Relaxed structures: MgAg2SiTe4

Biaxial strain was applied to MgAg2SiTe4 in the (100) plane. Positive strain is tensile. Indices refer to the conventional cell of the ordered crystal (I-42m). The atoms and the rest of the lattice relaxed, so that the only stress is the imposed one.

MgAg2SiTe4 (I-42m), relaxed in SG4 (VASP):
{"group": "I-42m", "cell": {"a": 6.269, "c": 12.338}, "sites": [["Ag", "4d", 0, 0.5, 0.25], ["Mg", "2a", 0, 0, 0], ["Si", "2b", 0, 0, 0.5], ["Te", "8i", 0.2294, 0.2294, 0.6223]]}

MgAg2SiTe4 (I-42m), -1% biaxial strain in the (100) plane, relaxed in HSE06 (our DFT code):
{"group": "I222", "cell": {"a": 6.23, "b": 6.373, "c": 12.571}, "sites": [["Ag", "4j", 0, 0.5, 0.2515], ["Mg", "2a", 0, 0, 0], ["Si", "2c", 0, 0, 0.5], ["Te", "8k", 0.2295, 0.2276, 0.3811]]}

MgAg2SiTe4 (I-42m), -1% biaxial strain in the (100) plane, relaxed in PBEsol (our DFT code):
{"group": "I222", "cell": {"a": 6.217, "b": 6.366, "c": 12.219}, "sites": [["Ag", "4j", 0, 0.5, 0.2521], ["Mg", "2a", 0, 0, 0], ["Si", "2c", 0, 0, 0.5], ["Te", "8k", 0.2309, 0.2283, 0.3774]]}

MgAg2SiTe4 (I-42m), -1% biaxial strain in the (100) plane, relaxed in r2SCAN (our DFT code):
{"group": "I222", "cell": {"a": 6.23, "b": 6.377, "c": 12.525}, "sites": [["Ag", "4j", 0, 0.5, 0.2515], ["Mg", "2a", 0, 0, 0], ["Si", "2c", 0, 0, 0.5], ["Te", "8k", 0.2301, 0.2284, 0.3801]]}

MgAg2SiTe4 (I-42m), -1% biaxial strain in the (100) plane, relaxed in SG4 (VASP):
{"group": "I222", "cell": {"a": 6.206, "b": 6.358, "c": 12.216}, "sites": [["Ag", "4j", 0, 0.5, 0.2526], ["Mg", "2a", 0, 0, 0], ["Si", "2c", 0, 0, 0.5], ["Te", "8k", 0.2312, 0.2279, 0.3775]]}

MgAg2SiTe4 (I-42m), -2% biaxial strain in the (100) plane, relaxed in HSE06 (our DFT code):
{"group": "I222", "cell": {"a": 6.167, "b": 6.453, "c": 12.444}, "sites": [["Ag", "4j", 0, 0.5, 0.2535], ["Mg", "2a", 0, 0, 0], ["Si", "2c", 0, 0, 0.5], ["Te", "8k", 0.2307, 0.2266, 0.3808]]}

MgAg2SiTe4 (I-42m), -2% biaxial strain in the (100) plane, relaxed in PBEsol (our DFT code):
{"group": "I222", "cell": {"a": 6.154, "b": 6.452, "c": 12.096}, "sites": [["Ag", "4j", 0, 0.5, 0.255], ["Mg", "2a", 0, 0, 0], ["Si", "2c", 0, 0, 0.5], ["Te", "8k", 0.2327, 0.2268, 0.3772]]}

MgAg2SiTe4 (I-42m), -2% biaxial strain in the (100) plane, relaxed in r2SCAN (our DFT code):
{"group": "I222", "cell": {"a": 6.168, "b": 6.46, "c": 12.399}, "sites": [["Ag", "4j", 0, 0.5, 0.2536], ["Mg", "2a", 0, 0, 0], ["Si", "2c", 0, 0, 0.5], ["Te", "8k", 0.2315, 0.2273, 0.3799]]}

MgAg2SiTe4 (I-42m), -2% biaxial strain in the (100) plane, relaxed in SG4 (VASP):
{"group": "I222", "cell": {"a": 6.143, "b": 6.446, "c": 12.093}, "sites": [["Ag", "4j", 0, 0.5, 0.2558], ["Mg", "2a", 0, 0, 0], ["Si", "2c", 0, 0, 0.5], ["Te", "8k", 0.2332, 0.2262, 0.3773]]}

MgAg2SiTe4 (I-42m), -3% biaxial strain in the (100) plane, relaxed in HSE06 (our DFT code):
{"group": "I222", "cell": {"a": 6.104, "b": 6.533, "c": 12.317}, "sites": [["Ag", "4j", 0, 0.5, 0.2557], ["Mg", "2a", 0, 0, 0], ["Si", "2c", 0, 0, 0.5], ["Te", "8k", 0.2322, 0.2254, 0.3805]]}

MgAg2SiTe4 (I-42m), -3% biaxial strain in the (100) plane, relaxed in PBEsol (our DFT code):
{"group": "I222", "cell": {"a": 6.091, "b": 6.537, "c": 11.973}, "sites": [["Ag", "4j", 0, 0.5, 0.2581], ["Mg", "2a", 0, 0, 0], ["Si", "2c", 0, 0, 0.5], ["Te", "8k", 0.2346, 0.2252, 0.3769]]}

MgAg2SiTe4 (I-42m), -3% biaxial strain in the (100) plane, relaxed in r2SCAN (our DFT code):
{"group": "I222", "cell": {"a": 6.105, "b": 6.543, "c": 12.272}, "sites": [["Ag", "4j", 0, 0.5, 0.256], ["Mg", "2a", 0, 0, 0], ["Si", "2c", 0, 0, 0.5], ["Te", "8k", 0.233, 0.226, 0.3796]]}

MgAg2SiTe4 (I-42m), -3% biaxial strain in the (100) plane, relaxed in SG4 (VASP):
{"group": "I222", "cell": {"a": 6.081, "b": 6.532, "c": 11.97}, "sites": [["Ag", "4j", 0, 0.5, 0.2597], ["Mg", "2a", 0, 0, 0], ["Si", "2c", 0, 0, 0.5], ["Te", "8k", 0.2355, 0.2241, 0.377]]}

MgAg2SiTe4 (I-42m), -3% biaxial strain in the (100) plane, other dimensions held, relaxed in HSE06 (our DFT code):
{"group": "I222", "cell": {"a": 6.104, "b": 6.292, "c": 12.317}, "sites": [["Ag", "4j", 0, 0.5, 0.2529], ["Mg", "2a", 0, 0, 0], ["Si", "2c", 0, 0, 0.5], ["Te", "8k", 0.232, 0.2284, 0.3806]]}

MgAg2SiTe4 (I-42m), -3% biaxial strain in the (100) plane, other dimensions held, relaxed in PBEsol (our DFT code):
{"group": "I222", "cell": {"a": 6.091, "b": 6.279, "c": 11.973}, "sites": [["Ag", "4j", 0, 0.5, 0.2544], ["Mg", "2a", 0, 0, 0], ["Si", "2c", 0, 0, 0.5], ["Te", "8k", 0.2341, 0.2286, 0.3775]]}

MgAg2SiTe4 (I-42m), -3% biaxial strain in the (100) plane, other dimensions held, relaxed in r2SCAN (our DFT code):
{"group": "I222", "cell": {"a": 6.105, "b": 6.293, "c": 12.272}, "sites": [["Ag", "4j", 0, 0.5, 0.2529], ["Mg", "2a", 0, 0, 0], ["Si", "2c", 0, 0, 0.5], ["Te", "8k", 0.2327, 0.2291, 0.3798]]}

MgAg2SiTe4 (I-42m), -3% biaxial strain in the (100) plane, other dimensions held, relaxed in SG4 (VASP):
{"group": "I222", "cell": {"a": 6.081, "b": 6.269, "c": 11.97}, "sites": [["Ag", "4j", 0, 0.5, 0.2556], ["Mg", "2a", 0, 0, 0], ["Si", "2c", 0, 0, 0.5], ["Te", "8k", 0.235, 0.2277, 0.3775]]}
